Relaxed structures: amorphous Ge42As22S36

A learned potential made each cell by melting and quenching, and DFT then relaxed it at 0 K.

A cell of the glass, with its volume free (22 As, 42 Ge and 36 S atoms), relaxed in r2SCAN+rVV10:
100
Lattice="13.3772 0 0 0 13.3772 0 0 0 13.3772" pbc="T T T"
As 12.093 11.613 0.11
S 1.898 5.329 0.19
S 2.179 11.438 0.415
S 4.358 0.861 0.459
Ge 0.89 1.45 0.697
Ge 11.127 0.337 0.938
Ge 7.333 6.08 1.194
Ge 1.625 7.542 1.496
Ge 1.653 3.663 1.825
Ge 4.973 8.752 1.911
As 11.303 8.296 2.002
S 9.154 13.213 1.985
S 12.544 1.344 2.299
S 7.137 8.101 2.296
Ge 12.012 10.66 2.346
As 8.995 2.813 2.417
As 12.798 4.638 2.523
As 6.543 2.544 2.666
S 9.306 5.149 2.665
Ge 2.388 11.675 2.663
As 5.543 4.788 2.788
S 3.538 7.281 2.799
S 2.534 0.482 3.345
As 0.365 6.644 3.534
Ge 4.45 10.541 3.521
S 0.582 10.653 3.537
Ge 10.1 11.822 3.554
As 3.386 3.793 3.659
S 5.802 12.315 3.677
Ge 9.782 8.429 3.958
As 8.221 10.308 4.355
Ge 9.723 1.772 4.619
Ge 4.363 0.312 4.713
Ge 8.93 6.166 4.727
Ge 2.334 5.717 4.824
Ge 6.516 5.62 4.926
S 11.031 13.311 4.92
Ge 6.24 2.105 5.044
S 11.584 9.223 5.126
As 11.552 3.166 5.419
S 7.979 0.85 5.691
S 5.479 7.41 5.684
S 1.023 4.087 5.986
Ge 4.159 10.197 5.984
S 3.152 12.303 6.305
S 6.294 3.915 6.4
Ge 10.319 5 6.467
Ge 3.681 6.467 6.86
As 2.461 8.723 6.941
As 8.558 10.493 6.863
S 12.084 6.307 7.077
Ge 11.141 8.314 7.082
As 8.736 8.057 7.345
S 3.89 2.043 7.428
S 0.581 0.996 7.531
Ge 11.944 1.942 7.53
Ge 6.146 10.688 7.453
Ge 1.82 2.854 7.625
S 6.211 12.931 7.903
Ge 4.052 13.315 8.263
As 10.343 0.295 8.376
S 12.281 9.692 8.425
As 8.596 1.998 8.814
Ge 9.889 4.137 8.763
S 12.01 3.493 9.143
S 5.82 6.345 9.052
Ge 0.999 6.206 9.228
Ge 3.182 9.205 9.221
S 2.002 4.026 9.58
Ge 9.067 8.062 9.801
As 5.422 10.141 9.765
S 1.74 10.792 9.985
Ge 6.631 8.054 10.217
Ge 10.982 9.601 10.253
S 4.887 2.001 10.408
Ge 10.16 5.935 10.469
Ge 3.033 12.558 10.459
As 11.628 13.191 10.46
S 2.638 7.427 10.608
As 9.707 11.603 10.769
S 1.533 0.735 10.873
Ge 4.479 5.792 10.915
Ge 8.813 2.147 11.216
Ge 12.536 6.366 11.153
As 7.561 4.263 11.426
Ge 2.808 2.594 11.504
As 12.345 8.68 12.072
S 7.666 0.454 12.195
Ge 11.042 1.581 12.153
S 5.92 7.407 12.287
Ge 5.817 1.653 12.374
S 12.975 2.872 12.424
S 9.339 5.214 12.472
Ge 4.046 12.287 12.777
Ge 4.322 9.198 12.887
S 5.836 11.043 13.146
S 6.289 3.684 13.198
As 10.15 8.472 13.213
As 9.718 10.928 13.186
Ge 12.941 5.076 13.359

A cell of the glass, with its volume free (22 As, 42 Ge and 36 S atoms), relaxed in r2SCAN+rVV10:
100
Lattice="13.3479 0 0 0 13.3479 0 0 0 13.3479" pbc="T T T"
S 3.023 2.703 0.173
S 6.582 1.575 0.335
As 12.495 4.836 0.295
Ge 8.268 12.078 0.864
As 10.892 6.612 1.033
Ge 1.688 7.731 0.959
Ge 4.177 11.642 0.99
Ge 6.43 3.589 1.293
S 9.03 9.866 1.336
Ge 13.099 13.078 1.351
Ge 3.596 9.255 1.535
As 9.628 2.172 1.76
S 2.913 5.926 1.813
S 6.699 7.133 1.892
As 8.597 4.439 1.958
Ge 12.563 9.756 2.049
Ge 11.889 3.201 2.088
S 0.905 11.311 2.246
As 0.646 1.869 2.275
S 11.083 12.819 2.355
S 0.108 7.71 2.552
S 4.719 12.927 2.737
Ge 7.804 8.747 2.895
S 5.022 3.348 3.041
Ge 4.711 7.26 3.05
Ge 6.888 12.225 3.038
Ge 10.428 10.287 3.38
S 9.641 7.94 3.893
S 6.477 10.175 3.979
As 8.637 2.218 4.082
As 11.487 4.582 4.094
Ge 5.287 5.143 4.391
Ge 0.256 1.058 4.529
As 0.542 4.747 4.62
S 2.368 9.531 4.71
As 8.6 13.169 4.672
Ge 11.448 13.234 4.662
S 2.004 13.033 5.004
S 7.326 5.179 5.34
As 10.675 2.642 5.429
S 12.155 11.139 5.434
Ge 1.026 11.132 5.534
As 3.14 2.468 5.671
As 0.735 2.818 6.18
As 3.549 4.876 6.156
S 11.996 7.978 6.337
Ge 0.287 6.491 6.407
Ge 9.737 7.358 6.388
As 4.508 12.225 6.537
As 5.789 8.182 6.584
Ge 2.008 8.331 6.615
S 9.097 9.768 6.87
Ge 8.207 0.041 7.098
Ge 10.454 4.279 7.285
As 7.245 2.295 7.444
Ge 6.597 5.997 7.354
Ge 3.582 0.976 7.64
S 1.204 10.343 7.761
Ge 6.549 11.744 7.859
S 10.282 13.041 7.912
S 4.793 4.772 8.008
As 3.935 8.262 8.166
Ge 3.499 10.7 8.169
S 0.852 5.586 8.335
Ge 7.28 9.368 8.342
Ge 10.744 10.705 8.373
Ge 12.619 3.92 8.719
S 1.77 0.516 8.906
Ge 5.517 1.516 9.027
As 8.868 3.322 8.997
As 9.746 6.903 9.228
As 7.734 5.518 9.513
Ge 1.39 2.703 9.895
S 6.105 12.758 9.933
Ge 11.362 1.104 10.128
Ge 11.457 5.45 10.328
S 9.221 10.677 10.385
Ge 4.229 11.378 10.498
S 5.237 2.902 10.719
S 12.513 12.269 10.694
S 12.745 7.242 10.913
Ge 9.366 8.529 11.066
S 2.562 5.589 11.418
S 9.635 0.704 11.583
Ge 5.861 9.658 11.624
S 0.02 2.064 11.72
Ge 2.018 7.811 11.731
S 7.448 8.066 12.089
As 10.695 3.995 12.153
Ge 10.492 12.037 12.183
Ge 3.141 12.824 12.279
Ge 0.496 13.264 12.275
Ge 4.656 1.563 12.46
Ge 11.367 8.088 12.485
S 4.351 8.405 12.867
S 5.745 5.051 13.069
As 9.03 5.523 13.112
S 12.653 9.815 13.119
Ge 3.553 4.838 13.229
S 6.193 11.425 13.18

A cell of the glass, with its volume free (22 As, 42 Ge and 36 S atoms), relaxed in r2SCAN+rVV10:
100
Lattice="13.3498 0 0 0 13.3498 0 0 0 13.3498" pbc="T T T"
Ge 1.719 3.339 0.024
Ge 1.225 12.845 0.051
Ge 6.096 8.117 0.242
S 3.25 11.768 0.335
S 8.274 7.574 0.42
Ge 6.892 1.898 0.455
Ge 11.921 10.272 0.471
Ge 5.042 5.75 0.57
As 9.562 11.06 0.783
As 7.113 4.41 0.919
Ge 1.377 8.186 0.862
S 0.244 6.124 1.204
S 4.585 1.915 1.408
As 6.525 11.937 1.442
S 0.136 2.492 1.848
Ge 4.401 13.036 1.885
S 0.02 9.806 2.056
Ge 0.168 0.189 2.171
Ge 11.017 0.206 2.164
Ge 5.493 9.658 2.269
Ge 8.018 1.766 2.759
Ge 3.896 5.239 2.826
As 10.411 2.459 2.861
As 9.879 11.602 3.212
Ge 7.71 5.163 3.312
Ge 0.104 5.688 3.359
As 7.686 12.78 3.457
As 1.211 3.526 3.649
Ge 4.442 2.86 3.661
S 11.258 5.984 3.691
S 5.714 6.323 3.789
S 7.232 9.366 3.821
Ge 3.254 12.596 4.009
S 6.799 3.046 4.212
S 1.036 13.034 4.166
S 1.528 6.887 4.616
As 3.588 10.242 4.564
Ge 11.15 2.333 5.219
Ge 5.957 10.377 5.358
As 4.552 0.569 5.747
S 12.41 9.128 5.729
As 6.732 12.671 5.793
Ge 0.078 3.254 5.852
S 9.552 3.789 5.943
Ge 10.706 5.697 5.864
S 10.606 0.316 6.06
S 4.088 7.569 6.1
Ge 5.982 6.258 6.349
S 9.254 7.303 6.396
Ge 0.295 7.394 6.445
S 4.409 4.339 6.563
S 1.726 1.95 6.708
As 2.439 10.792 6.703
S 9.506 10.842 6.905
Ge 10.669 8.942 7.151
Ge 5.504 2.504 7.411
S 6.3 9.398 7.365
As 12.524 5.457 7.46
As 3.716 12.615 7.743
Ge 3.367 8.798 7.801
Ge 8.154 2.166 8.024
S 13.344 12.302 7.983
Ge 11.595 0.247 8.098
S 1.467 7.655 8.324
Ge 2.727 4.249 8.383
Ge 7.929 10.545 8.498
Ge 1.584 0.583 8.643
S 11.911 2.407 8.675
S 8.472 4.301 8.796
S 4.158 2.458 9.294
As 11.841 8.794 9.332
Ge 6.44 12.515 9.348
As 11.08 6.433 9.392
S 6.002 6.351 9.723
S 10.303 12.768 9.745
As 8.336 8.574 9.993
S 7.486 1.159 10.073
Ge 4.137 9.152 10.113
Ge 3.876 5.743 10.268
S 2.893 11.002 10.419
Ge 7.218 4.619 10.608
Ge 12.105 2.254 10.933
As 10.242 9.719 11.024
Ge 5.757 2.53 11.219
S 0.369 3.886 11.231
S 3.093 7.581 11.338
Ge 6.301 9.223 11.306
Ge 12.406 5.859 11.425
Ge 4.209 12.634 11.454
S 6.401 11.542 11.625
Ge 11.572 13.204 11.57
S 10.227 3.076 11.91
As 0.119 8.048 11.888
As 13.195 11.408 11.964
S 1.768 1.258 12.181
S 4.048 4.525 12.213
Ge 8.519 5.605 12.638
As 11.174 8.224 12.784
As 10.846 4.878 13.167
As 9.839 0.049 13.346

A cell of the glass, with its volume free (22 As, 42 Ge and 36 S atoms), relaxed in r2SCAN+rVV10:
100
Lattice="13.33 0 0 0 13.33 0 0 0 13.33" pbc="T T T"
As 7.785 6.664 0.02
S 2.962 10.756 0.216
S 9.541 12.532 0.167
Ge 9.217 10.347 0.266
Ge 3.365 5.73 0.585
Ge 4.12 12.74 0.721
Ge 11.737 4.03 0.77
S 4.36 3.561 0.87
As 0.878 3.851 0.95
Ge 5.636 6.47 1.294
S 7.359 1.454 1.54
Ge 1.098 10.94 1.756
Ge 8.424 3.354 1.979
As 9.49 6.908 1.98
Ge 12.622 8.175 2.305
As 5.845 11.781 2.306
S 12.744 0.479 2.438
As 3.158 1.016 2.363
S 5.414 8.427 2.359
Ge 9.421 9.363 2.464
Ge 0.952 2.096 2.687
S 1.499 8.585 2.669
As 10.582 3.751 2.867
S 11.564 10.063 2.866
As 6.691 4.859 2.957
Ge 6.712 0.48 3.472
Ge 2.301 12.36 3.496
S 12.113 6.616 3.783
S 3.432 5.158 3.908
S 9.912 12.87 3.873
As 8.259 6.324 4.056
Ge 6.66 8.192 4.199
As 4.463 11.643 4.342
As 8.155 10.127 4.393
Ge 11.784 0.445 4.493
As 4.715 1.551 4.533
Ge 5.179 3.988 4.742
Ge 1.54 8.169 4.998
As 1.139 2.613 5.121
S 8.433 2.546 5.398
Ge 1.528 0.128 5.538
Ge 8.294 0.193 5.466
Ge 12.302 8.175 5.518
Ge 3.526 9.71 5.504
As 12.058 2.655 5.565
Ge 1.844 5.524 5.553
Ge 9.848 8.997 5.902
S 12.881 12.512 6.034
As 5.18 7.974 6.153
As 5.33 13.253 6.421
S 5.796 4.753 6.74
Ge 10.83 5.07 6.723
S 12.505 6.597 7.129
S 10.047 10.884 7.079
As 8.526 7.411 7.339
Ge 3.636 5.25 7.417
S 2.869 10.801 7.403
As 3.05 13.033 7.426
As 6.802 9.278 7.461
Ge 8.405 2.7 7.73
Ge 11.831 1.938 7.931
S 9.931 0.792 7.98
S 3.022 3.065 7.991
S 6.405 1.233 8.238
S 11.564 4.046 8.692
S 1.908 8.247 8.914
Ge 4.771 2.437 9.231
Ge 10.194 10.118 9.151
Ge 3.761 7.074 9.258
As 0.198 1.034 9.545
As 9.751 7.69 9.461
Ge 5.698 8.621 9.561
S 12.315 10.766 9.559
S 7.252 5.292 9.889
S 8.571 11.641 9.981
Ge 0.297 7.071 10.132
S 4.954 10.627 10.32
S 3.859 0.873 10.637
S 1.557 5.119 10.57
Ge 5.328 4.324 10.65
Ge 12.178 12.704 10.723
Ge 7.579 7.413 10.78
S 8.428 1.514 11.043
Ge 9.656 3.548 11.072
As 13.161 2.964 11.176
Ge 9.768 13.091 11.31
Ge 3.532 5.882 11.373
Ge 6.635 11.604 11.445
Ge 1.456 10.75 11.538
Ge 5.419 0.599 12.229
S 0.881 8.312 12.299
S 10.719 9.234 12.29
S 11.246 2.366 12.583
S 11.506 5.797 12.565
S 13.274 12.191 12.605
S 1.265 2.237 12.737
Ge 5.902 3.086 12.661
S 7.142 9.888 12.85
As 8.111 4.211 13.06
Ge 12.223 7.826 13.245

A cell of the glass, with its volume free (22 As, 42 Ge and 36 S atoms), relaxed in r2SCAN+rVV10:
100
Lattice="13.3838 0 0 0 13.3838 0 0 0 13.3838" pbc="T T T"
Ge 10.331 12.869 0.408
S 12.433 7.838 0.533
S 12.396 0.788 0.614
As 8.163 1.779 0.673
Ge 11.553 3.185 0.935
Ge 1.342 5.301 1.225
Ge 3.773 12.234 1.215
S 8.977 8.85 1.312
S 9.186 5.454 1.369
S 6.019 12.651 1.382
S 3.412 4.508 1.572
As 2.682 0.951 1.935
Ge 5.872 1.623 1.87
Ge 1.564 9.304 1.856
Ge 11.04 8.502 2.118
As 5.671 9.22 2.073
S 0.007 3.768 2.184
Ge 0.345 0.09 2.345
As 3.616 10.336 2.764
S 11.311 10.612 2.793
Ge 0.133 11.041 2.943
Ge 7.429 11.209 2.861
As 1.36 7.079 2.973
S 9.755 2.909 3.166
Ge 3.594 6.036 3.229
As 5.846 7.045 3.24
S 11.29 6.917 3.67
S 9.465 12.768 4.001
S 12.977 1.08 4.196
As 6.379 3.889 4.212
As 6.329 1.441 4.409
Ge 8.734 1.418 4.562
S 6.441 11.244 4.89
Ge 10.825 3.747 5.006
Ge 4.15 11.674 4.951
Ge 4.17 4.557 5.128
S 0.642 11.165 5.111
S 2.932 2.644 5.234
Ge 12.122 8.077 5.511
Ge 5.467 7.743 5.629
Ge 0.233 4.865 5.663
As 8.842 5.819 5.914
Ge 1.46 8.214 5.872
Ge 10.459 11.914 5.938
Ge 12.91 13.024 6.012
As 9.983 9.321 6.083
Ge 3.753 9.434 6.156
S 9.87 2.127 6.376
Ge 7.781 8.023 6.477
As 7.06 4.275 6.555
S 1.999 6.152 6.667
As 5.09 5.724 7.059
Ge 2.161 2.164 7.248
S 12.141 6.21 7.165
S 0.092 3.081 7.374
S 8.96 12.566 7.567
S 2.275 13.377 7.687
Ge 10.06 5.495 8.018
Ge 0.403 9.262 8.037
As 5.855 11.056 8.202
S 6.292 1.417 8.333
As 10.892 9.338 8.371
S 4.006 9.783 8.442
Ge 7.596 7.98 8.99
Ge 9.29 11.074 9.182
S 2.997 2.842 9.251
Ge 0.804 4.509 9.252
S 12.492 12.652 9.276
Ge 9.503 3.232 9.413
Ge 5.441 13.143 9.538
As 9.92 7.431 9.576
As 0.775 11.173 9.636
S 1.106 7.907 9.699
Ge 3.091 0.562 9.818
Ge 6.967 2.989 9.885
As 7.219 10.122 10.071
S 6.208 6.625 10.175
S 12.467 3.517 10.399
Ge 10.819 12.16 10.713
Ge 4.851 3.986 11.19
As 0.047 9.311 11.154
S 6.657 12.77 11.405
S 9.363 4.591 11.45
S 10.114 0.738 11.625
Ge 7.732 1.318 11.658
As 1.606 13.226 11.712
Ge 11.235 6.992 12.084
S 4.483 1.886 12.262
Ge 12.386 4.743 12.275
Ge 6.741 7 12.323
As 3.38 11.577 12.257
S 1.172 5.501 12.407
S 11.371 11.067 12.535
S 3.409 7.836 12.652
Ge 1.963 9.61 12.792
As 2.335 1.871 13.026
As 5.326 8.958 12.979
S 6.11 4.985 13.211
Ge 9.055 7.137 13.245
Ge 8.219 4.058 13.317

A cell of the glass, with its volume free (22 As, 42 Ge and 36 S atoms), relaxed in r2SCAN+rVV10:
100
Lattice="13.2831 0 0 0 13.2831 0 0 0 13.2831" pbc="T T T"
Ge 8.392 8.477 0.225
As 3.703 6.916 0.306
S 10.389 12.681 0.428
As 7.165 11.717 0.56
S 7.007 6.711 0.673
As 5.226 3.724 0.765
S 11.363 6.486 0.858
As 6.759 1.815 0.987
Ge 13.272 4.591 0.956
Ge 9.809 4.826 0.995
Ge 5.097 10.531 1.268
S 1.543 2.408 1.426
S 11.306 3.166 1.477
As 3.66 12.528 1.739
S 0.32 12.042 1.855
S 8.497 9.404 2.26
Ge 1.464 10.19 2.27
Ge 11.4 11.566 2.316
As 7.888 5.555 2.43
As 0.848 7.794 2.389
Ge 5.493 0.583 2.716
As 3.26 7.244 2.715
S 11.221 0.486 3.387
As 4.71 9.163 3.387
Ge 8.809 7.575 3.558
S 7.096 12.559 3.661
Ge 1.785 2.455 3.756
S 10.908 8.001 4.007
S 7.846 2.838 4.194
As 2.953 10.697 4.188
S 1.36 4.599 4.334
Ge 4.194 1.784 4.44
S 10.888 4.577 4.469
Ge 12.976 1.316 4.608
S 5.3 5.614 4.689
Ge 9.871 12.366 4.883
Ge 5.846 3.519 5.138
S 12.915 9.753 5.198
Ge 12.049 6.492 5.319
Ge 6.183 11.115 5.332
S 7.714 8.053 5.474
Ge 8.687 1.29 5.685
As 1.758 9.108 5.701
S 0.673 13.04 5.864
Ge 11.961 3.178 5.959
As 4.837 13.257 6.103
Ge 9.07 4.867 6.225
Ge 12.155 11.682 6.202
Ge 0.718 4.636 6.635
Ge 5.998 6.675 6.674
S 4.564 8.53 6.731
S 8.115 11.375 6.853
Ge 9.323 9.088 6.985
S 9.982 2.748 7.143
Ge 6.731 1.195 7.189
S 2.28 2.977 7.225
S 6.102 3.339 7.336
S 10.619 6.415 7.304
Ge 1.92 10.392 7.814
Ge 3.55 12.301 7.95
As 12.915 10.919 8.449
Ge 1.714 6.767 8.546
S 7.949 8.602 8.818
S 12.656 1.549 8.945
Ge 7.825 6.294 9.028
Ge 4.958 8.8 9.02
Ge 1.547 2.131 9.119
Ge 11.752 5.244 9.13
Ge 7.585 11.712 9.147
S 7.315 0.728 9.222
S 5.152 11.215 9.163
Ge 4.573 5.143 9.278
Ge 11.408 9.041 9.434
S 2.464 9.01 9.519
S 3.083 0.552 9.557
S 12.963 7.195 9.69
Ge 12.582 12.815 9.935
S 10.358 12.447 10.173
S 5.194 3.152 10.398
S 2.553 5.588 10.605
As 9.782 5.997 10.661
As 6.027 6.595 10.823
Ge 1.79 3.529 11.196
Ge 2.363 11.731 11.249
S 9.703 2.243 11.497
S 12.996 4.039 11.919
Ge 6.333 4.413 11.872
As 11.934 9.498 11.923
As 7.745 10.268 11.937
S 0.358 12.766 11.857
Ge 8.861 4.197 12.08
Ge 10.146 11.168 12.07
As 6.239 0.28 12.4
Ge 10.436 7.622 12.415
Ge 11.629 1.812 12.724
As 4.393 9.132 12.656
As 3.806 0.115 12.783
Ge 3.23 2.57 13.101
As 2.119 9.912 13.15
As 1.275 7.557 13.2
